Relaxed structures from a DFT study of Fe on Si's site at the Lomer edge dislocation in Si (Fd-3m)

They can include metastable forms and reference structures, such as a clean host or a free molecule. Learned potentials proposed many of the starting structures, and made any amorphous part.

The defect in the dipole's cell (FeSi559, net moment 2 μB), relaxed in r2SCAN:
560
Lattice="19.118 -19.3038 -1.9265 19.1181 19.3038 1.9234 0 0 15.3992" pbc="T T T"
Si 19.188 -17.246 -0.003
Si 21.207 -15.866 -0.003
Si 17.376 -15.842 -0.003
Si 15.882 -11.68 -0.002
Si 19.619 -11.742 -0.003
Si 23.464 -11.737 -0.003
Si 12.108 -11.563 -0.007
Si 25.447 -10.376 -0.003
Si 14.034 -10.298 -0.005
Si 17.774 -10.32 -0.002
Si 21.545 -10.35 -0.003
Si 8.273 -6.464 0
Si 12.113 -6.47 -0.001
Si 15.826 -6.308 -0.002
Si 19.53 -6.198 -0.001
Si 23.399 -6.175 -0.002
Si 27.356 -6.049 -0.001
Si 31.279 -6.047 -0.001
Si 10.195 -5.232 -0.001
Si 6.491 -5.013 -0.001
Si 13.898 -5.021 -0.002
Si 17.582 -4.815 -0.003
Si 21.398 -4.815 -0.002
Si 25.296 -4.754 -0.001
Si 33.334 -4.74 -0.002
Si 29.32 -4.59 0.001
Si 9.009 -1.236 -0.002
Si 11.393 -1.237 -0.002
Si 5.408 -0.759 -0.001
Si 14.995 -0.759 -0.005
Si 1.531 -0.703 -0.001
Si 18.884 -0.694 -0.013
Si 22.763 -0.661 -0.029
Si 35.888 -0.662 -0.004
Si 26.716 -0.615 0.018
Si 31.939 -0.542 -0.004
Si 24.114 2.084 1.848
Si 18.841 -18.589 1.923
Si 17.568 -14.486 1.922
Si 21.387 -14.496 1.922
Si 19.522 -13.108 1.922
Si 23.391 -13.138 1.922
Si 15.814 -12.993 1.923
Si 10.184 -9.016 1.921
Si 14.042 -9.012 1.921
Si 17.777 -8.984 1.924
Si 21.547 -8.959 1.922
Si 25.448 -8.942 1.923
Si 29.315 -8.935 1.923
Si 8.262 -7.737 1.926
Si 12.118 -7.749 1.921
Si 15.887 -7.624 1.922
Si 19.624 -7.564 1.924
Si 23.469 -7.576 1.923
Si 27.378 -7.494 1.924
Si 10.199 -3.985 1.923
Si 6.586 -3.711 1.923
Si 13.81 -3.718 1.922
Si 17.401 -3.452 1.918
Si 21.229 -3.43 1.913
Si 25.177 -3.355 1.924
Si 33.459 -3.339 1.922
Si 29.328 -3.136 1.933
Si 8.51 -2.47 1.923
Si 11.889 -2.471 1.923
Si 4.986 -2.091 1.924
Si 15.411 -2.095 1.921
Si 19.214 -2.043 1.915
Si 23.08 -2.02 1.915
Si 35.562 -2.015 1.921
Si 27.093 -1.936 1.944
Si 31.563 -1.895 1.923
Si 7.939 1.898 1.923
Si 12.459 1.896 1.922
Si 3.932 2.025 1.924
Si 16.465 2.023 1.92
Si 20.326 2.056 1.915
Si 34.506 2.101 1.92
Si 27.607 2.472 1.917
Si 30.984 2.479 1.918
Si 10.198 3.109 1.923
Si 6.041 3.343 1.923
Si 14.355 3.342 1.922
Si 18.305 3.439 1.918
Si 22.129 3.465 1.896
Si 25.689 3.723 1.912
Si 32.907 3.722 1.92
Si 29.293 3.991 1.919
Si 8.257 7.478 1.923
Si 12.135 7.479 1.923
Si 16.042 7.57 1.923
Si 19.87 7.589 1.936
Si 23.61 7.65 1.935
Si 27.359 7.739 1.915
Si 10.196 8.919 1.924
Si 14.06 8.931 1.924
Si 17.947 8.973 1.93
Si 21.718 9.003 1.927
Si 25.455 9.028 1.927
Si 29.295 9.005 1.917
Si 23.68 13.006 1.924
Si 16.109 13.141 1.925
Si 19.973 13.119 1.924
Si 18.108 14.504 1.924
Si 21.926 14.497 1.924
Si 19.19 -17.246 3.848
Si 21.209 -15.866 3.847
Si 17.379 -15.841 3.848
Si 15.884 -11.68 3.849
Si 19.62 -11.741 3.848
Si 23.464 -11.737 3.847
Si 12.116 -11.557 3.849
Si 25.447 -10.376 3.847
Si 14.041 -10.293 3.849
Si 17.775 -10.319 3.849
Si 21.546 -10.349 3.847
Si 8.277 -6.46 3.849
Si 12.112 -6.474 3.848
Si 15.826 -6.308 3.846
Si 19.534 -6.189 3.845
Si 23.397 -6.172 3.847
Si 27.354 -6.046 3.849
Si 10.198 -5.229 3.848
Si 6.493 -5.012 3.848
Si 13.897 -5.023 3.847
Si 17.582 -4.812 3.844
Si 21.403 -4.801 3.844
Si 25.292 -4.75 3.849
Si 33.332 -4.736 3.847
Si 9.008 -1.238 3.848
Si 11.39 -1.24 3.848
Si 5.409 -0.759 3.849
Si 14.986 -0.763 3.846
Si 1.534 -0.703 3.849
Si 18.86 -0.706 3.845
Si 22.73 -0.668 3.839
Si 35.895 -0.662 3.846
Si 26.669 -0.555 3.842
Si 31.952 -0.543 3.847
Si 7.546 0.548 3.848
Si 12.85 0.547 3.848
Si 3.6 0.672 3.849
Si 16.795 0.67 3.846
Si 20.669 0.715 3.843
Si 24.534 0.764 3.821
Si 34.086 0.769 3.847
Si 28.113 1.244 3.845
Si 30.494 1.247 3.846
Si 10.197 4.569 3.848
Si 6.167 4.74 3.848
Si 14.226 4.739 3.847
Si 18.121 4.807 3.845
Si 21.937 4.813 3.837
Si 25.598 5.02 3.843
Si 33.004 5.024 3.846
Si 29.3 5.236 3.846
Si 8.232 6.031 3.848
Si 12.161 6.031 3.848
Si 16.118 6.166 3.847
Si 19.983 6.198 3.844
Si 23.678 6.318 3.846
Si 27.379 6.471 3.846
Si 31.22 6.472 3.846
Si 14.061 10.365 3.85
Si 23.612 11.694 3.849
Si 18.286 15.876 3.847
Si 22.115 15.854 3.847
Si 20.304 17.258 3.847
Si 31.279 -6.046 3.851
Si 29.32 -4.589 3.854
Si 21.721 10.335 3.851
Si 25.457 10.308 3.853
Si 17.952 10.358 3.854
Si 16.033 11.74 3.852
Si 12.134 11.812 3.851
Si 19.875 11.753 3.85
Si 18.841 -18.589 5.773
Si 17.568 -14.486 5.773
Si 21.387 -14.496 5.773
Si 19.522 -13.109 5.773
Si 23.391 -13.139 5.772
Si 15.814 -12.994 5.774
Si 10.185 -9.015 5.777
Si 14.043 -9.01 5.776
Si 17.78 -8.98 5.773
Si 21.547 -8.958 5.772
Si 25.448 -8.941 5.772
Si 29.315 -8.935 5.772
Si 8.263 -7.736 5.772
Si 12.119 -7.748 5.776
Si 15.889 -7.62 5.774
Si 19.628 -7.557 5.772
Si 23.468 -7.575 5.772
Si 27.377 -7.494 5.772
Si 10.198 -3.985 5.774
Si 6.585 -3.712 5.774
Si 13.808 -3.72 5.772
Si 17.395 -3.457 5.772
Si 21.224 -3.431 5.771
Si 25.168 -3.348 5.772
Si 33.458 -3.339 5.772
Si 29.314 -3.118 5.772
Si 8.509 -2.47 5.773
Si 11.887 -2.472 5.774
Si 4.986 -2.091 5.774
Si 15.407 -2.097 5.772
Si 19.205 -2.05 5.771
Si 23.069 -2.018 5.772
Si 35.562 -2.015 5.772
Si 27.059 -1.898 5.773
Si 31.562 -1.894 5.772
Si 7.939 1.897 5.773
Si 12.456 1.896 5.773
Si 3.933 2.025 5.774
Si 16.46 2.022 5.772
Si 20.318 2.056 5.772
Si 24.107 2.095 5.772
Si 34.51 2.102 5.772
Si 27.614 2.475 5.772
Si 30.991 2.478 5.773
Si 10.197 3.109 5.773
Si 6.041 3.343 5.773
Si 14.352 3.342 5.773
Si 18.3 3.438 5.772
Si 22.125 3.465 5.772
Si 25.695 3.723 5.772
Si 32.912 3.724 5.772
Si 29.301 3.992 5.773
Si 8.258 7.478 5.774
Si 12.135 7.478 5.773
Si 16.043 7.568 5.773
Si 19.884 7.563 5.772
Si 23.61 7.629 5.772
Si 27.371 7.745 5.773
Si 10.197 8.918 5.774
Si 14.062 8.929 5.773
Si 17.958 8.958 5.773
Si 21.722 8.993 5.772
Si 25.453 9.017 5.773
Si 29.303 9.011 5.773
Si 23.681 13.008 5.772
Si 16.106 13.145 5.773
Si 19.973 13.122 5.772
Si 18.107 14.507 5.773
Si 21.926 14.499 5.772
Si 19.188 -17.247 7.698
Si 21.207 -15.866 7.697
Si 17.376 -15.842 7.698
Si 15.882 -11.679 7.698
Si 19.618 -11.742 7.697
Si 23.464 -11.737 7.697
Si 12.108 -11.563 7.704
Si 25.447 -10.376 7.697
Si 14.034 -10.297 7.701
Si 17.774 -10.319 7.696
Si 21.545 -10.35 7.697
Si 8.274 -6.463 7.698
Si 12.114 -6.469 7.699
Si 15.828 -6.305 7.7
Si 19.534 -6.189 7.699
Si 23.398 -6.172 7.696
Si 27.354 -6.046 7.695
Si 31.28 -6.046 7.693
Si 10.195 -5.231 7.699
Si 6.491 -5.013 7.698
Si 13.899 -5.019 7.699
Si 17.583 -4.81 7.7
Si 21.403 -4.801 7.699
Si 25.292 -4.75 7.695
Si 33.334 -4.738 7.696
Si 29.32 -4.589 7.69
Si 9.007 -1.238 7.698
Si 11.39 -1.239 7.699
Si 5.409 -0.759 7.699
Si 14.986 -0.763 7.698
Si 1.534 -0.703 7.699
Si 18.86 -0.707 7.699
Si 22.73 -0.667 7.705
Si 35.895 -0.662 7.697
Si 26.669 -0.554 7.703
Si 31.952 -0.543 7.697
Si 7.546 0.548 7.699
Si 12.851 0.547 7.698
Si 3.6 0.672 7.699
Si 16.794 0.67 7.698
Si 20.668 0.715 7.7
Si 24.533 0.765 7.724
Si 34.086 0.769 7.697
Si 28.112 1.245 7.7
Si 30.493 1.247 7.7
Si 10.197 4.569 7.698
Si 6.167 4.74 7.698
Si 14.226 4.738 7.699
Si 18.121 4.808 7.699
Si 21.937 4.813 7.707
Si 25.597 5.019 7.701
Si 33.003 5.023 7.699
Si 29.299 5.235 7.7
Si 8.232 6.031 7.698
Si 12.161 6.03 7.698
Si 16.117 6.166 7.698
Si 19.982 6.198 7.7
Si 23.678 6.318 7.698
Si 27.379 6.47 7.701
Si 31.219 6.471 7.699
Si 21.721 10.336 7.692
Si 25.457 10.308 7.693
Si 14.062 10.363 7.698
Si 17.952 10.359 7.692
Si 16.033 11.741 7.695
Si 23.612 11.694 7.695
Si 12.136 11.808 7.698
Si 19.875 11.754 7.695
Si 18.287 15.876 7.698
Si 22.115 15.854 7.698
Si 20.304 17.258 7.697
Si 18.836 -18.59 9.623
Si 17.562 -14.486 9.623
Si 21.384 -14.496 9.622
Si 19.518 -13.109 9.622
Si 23.389 -13.139 9.622
Si 15.809 -12.992 9.623
Si 10.186 -9.009 9.623
Si 14.043 -9.009 9.623
Si 17.778 -8.983 9.621
Si 21.547 -8.959 9.621
Si 25.448 -8.941 9.621
Si 29.315 -8.935 9.62
Si 8.259 -7.737 9.624
Si 12.12 -7.745 9.623
Si 15.889 -7.622 9.623
Si 19.625 -7.564 9.62
Si 23.469 -7.576 9.62
Si 27.377 -7.494 9.62
Si 10.198 -3.985 9.624
Si 6.585 -3.712 9.624
Si 13.811 -3.716 9.624
Si 17.402 -3.451 9.627
Si 21.228 -3.43 9.63
Si 25.177 -3.354 9.62
Si 33.459 -3.34 9.622
Si 29.329 -3.136 9.612
Si 8.51 -2.47 9.623
Si 11.888 -2.472 9.624
Si 4.986 -2.092 9.624
Si 15.411 -2.094 9.624
Si 19.214 -2.043 9.63
Si 23.079 -2.019 9.628
Si 35.562 -2.016 9.621
Si 27.093 -1.934 9.602
Si 31.563 -1.896 9.621
Si 7.939 1.898 9.624
Si 12.459 1.896 9.624
Si 3.932 2.024 9.624
Si 16.465 2.022 9.625
Si 20.324 2.056 9.628
Si 34.506 2.101 9.622
Si 27.606 2.472 9.628
Si 30.984 2.478 9.628
Si 10.198 3.109 9.624
Si 6.041 3.343 9.623
Si 14.355 3.342 9.624
Si 18.304 3.439 9.626
Si 22.127 3.466 9.647
Si 25.688 3.723 9.633
Si 32.907 3.722 9.624
Si 29.293 3.99 9.627
Si 8.257 7.478 9.623
Si 12.134 7.478 9.623
Si 16.042 7.57 9.623
Si 19.869 7.589 9.608
Si 23.609 7.65 9.609
Si 27.358 7.739 9.631
Si 10.196 8.919 9.623
Si 14.061 8.93 9.623
Si 17.947 8.974 9.615
Si 21.717 9.004 9.616
Si 25.454 9.028 9.618
Si 29.294 9.005 9.628
Si 23.68 13.006 9.621
Si 16.108 13.142 9.621
Si 19.973 13.119 9.621
Si 18.108 14.505 9.622
Si 21.926 14.497 9.622
Si 24.112 2.085 9.697
Si 19.176 -17.245 11.547
Si 21.2 -15.866 11.547
Si 17.359 -15.842 11.547
Si 15.883 -11.679 11.547
Si 19.619 -11.741 11.547
Si 23.464 -11.736 11.546
Si 12.112 -11.557 11.548
Si 25.447 -10.375 11.546
Si 14.038 -10.294 11.548
Si 17.775 -10.319 11.547
Si 21.545 -10.35 11.546
Si 8.273 -6.463 11.549
Si 12.113 -6.469 11.548
Si 15.826 -6.308 11.548
Si 19.53 -6.198 11.545
Si 23.399 -6.175 11.545
Si 27.355 -6.049 11.545
Si 31.279 -6.046 11.545
Si 10.195 -5.231 11.548
Si 6.491 -5.013 11.549
Si 13.898 -5.021 11.548
Si 17.581 -4.815 11.547
Si 21.398 -4.815 11.545
Si 25.295 -4.754 11.544
Si 33.334 -4.739 11.546
Si 29.32 -4.59 11.543
Si 9.009 -1.237 11.548
Si 11.393 -1.238 11.549
Si 5.408 -0.759 11.549
Si 14.996 -0.759 11.55
Si 1.531 -0.703 11.549
Si 35.889 -0.662 11.547
Si 26.716 -0.614 11.529
Si 31.939 -0.542 11.549
Si 7.546 0.548 11.549
Si 12.857 0.547 11.548
Si 3.598 0.671 11.549
Si 34.076 0.766 11.546
Si 10.197 4.57 11.548
Si 6.166 4.74 11.548
Si 14.227 4.74 11.549
Si 18.122 4.814 11.549
Si 21.896 4.881 11.529
Si 32.996 5.026 11.547
Si 8.231 6.031 11.548
Si 12.161 6.031 11.549
Si 16.116 6.168 11.549
Si 19.953 6.24 11.533
Si 23.667 6.346 11.532
Si 21.72 10.335 11.545
Si 25.453 10.307 11.547
Si 14.06 10.366 11.547
Si 17.952 10.359 11.545
Si 16.034 11.741 11.547
Si 23.61 11.695 11.546
Si 12.133 11.813 11.546
Si 19.875 11.754 11.546
Si 18.287 15.875 11.548
Si 22.115 15.853 11.547
Si 20.304 17.257 11.547
Si 18.884 -0.694 11.558
Si 22.762 -0.66 11.573
Si 16.81 0.671 11.55
Si 20.704 0.725 11.559
Si 24.647 0.691 11.612
Si 28.096 1.234 11.554
Si 30.476 1.248 11.553
Si 25.559 5.01 11.567
Si 29.275 5.229 11.557
Si 27.353 6.46 11.561
Si 31.203 6.463 11.554
Si 18.836 -18.59 13.472
Si 17.562 -14.486 13.471
Si 21.384 -14.496 13.471
Si 19.518 -13.109 13.471
Si 23.389 -13.138 13.471
Si 15.809 -12.993 13.472
Si 10.186 -9.01 13.473
Si 14.043 -9.009 13.472
Si 17.778 -8.984 13.472
Si 21.548 -8.959 13.471
Si 25.449 -8.941 13.471
Si 29.315 -8.935 13.472
Si 8.26 -7.737 13.474
Si 12.12 -7.745 13.473
Si 15.889 -7.622 13.473
Si 19.625 -7.564 13.471
Si 23.469 -7.576 13.471
Si 27.378 -7.494 13.472
Si 10.197 -3.986 13.473
Si 6.585 -3.712 13.474
Si 13.81 -3.718 13.473
Si 17.398 -3.457 13.472
Si 21.22 -3.45 13.471
Si 25.179 -3.362 13.471
Si 33.459 -3.342 13.472
Si 29.326 -3.138 13.472
Si 8.51 -2.47 13.473
Si 11.888 -2.473 13.473
Si 4.985 -2.092 13.474
Si 15.411 -2.098 13.472
Si 19.212 -2.055 13.472
Si 23.067 -2.052 13.471
Si 35.561 -2.018 13.471
Si 27.094 -1.937 13.473
Si 31.561 -1.9 13.472
Si 7.94 1.898 13.473
Si 12.473 1.898 13.473
Si 3.928 2.025 13.473
Si 16.506 2.032 13.472
Fe 23.968 1.967 13.474
Si 20.457 2.106 13.471
Si 34.479 2.104 13.471
Si 27.472 2.441 13.472
Si 30.933 2.499 13.472
Si 10.203 3.11 13.473
Si 6.04 3.343 13.473
Si 14.376 3.344 13.473
Si 18.364 3.446 13.471
Si 22.239 3.618 13.47
Si 25.47 3.644 13.472
Si 32.874 3.727 13.471
Si 29.19 3.967 13.472
Si 8.257 7.479 13.473
Si 12.134 7.48 13.473
Si 16.04 7.573 13.472
Si 19.871 7.587 13.472
Si 23.605 7.641 13.472
Si 27.364 7.752 13.472
Si 10.195 8.92 13.473
Si 14.059 8.933 13.473
Si 17.948 8.973 13.472
Si 21.718 9.004 13.471
Si 25.449 9.025 13.472
Si 29.3 9.014 13.472
Si 23.679 13.006 13.472
Si 16.108 13.141 13.473
Si 19.973 13.119 13.472
Si 18.108 14.505 13.473
Si 21.925 14.497 13.472
Si 24.648 0.69 15.332
Si 7.546 0.548 15.398
Si 12.857 0.547 15.397
Si 3.598 0.672 15.398
Si 16.81 0.671 15.394
Si 20.704 0.724 15.383
Si 34.076 0.767 15.396
Si 28.096 1.233 15.39
Si 30.476 1.248 15.391
Si 10.197 4.57 15.397
Si 6.166 4.74 15.397
Si 14.227 4.74 15.397
Si 18.123 4.814 15.394
Si 21.898 4.88 15.413
Si 25.56 5.009 15.377
Si 32.996 5.026 15.395
Si 29.276 5.229 15.388
Si 8.231 6.031 15.397
Si 12.161 6.031 15.397
Si 16.116 6.168 15.396
Si 19.955 6.239 15.41
Si 23.668 6.346 15.411
Si 27.354 6.461 15.384
Si 31.203 6.463 15.389
Si 21.72 10.335 15.398
Si 25.453 10.307 15.398
Si 14.06 10.366 15.398
Si 17.952 10.358 15.4
Si 16.034 11.74 15.399
Si 23.61 11.695 15.398
Si 12.133 11.813 15.398
Si 19.875 11.753 15.398
Si 18.286 15.874 15.398
Si 22.115 15.852 15.398
Si 20.303 17.256 15.397
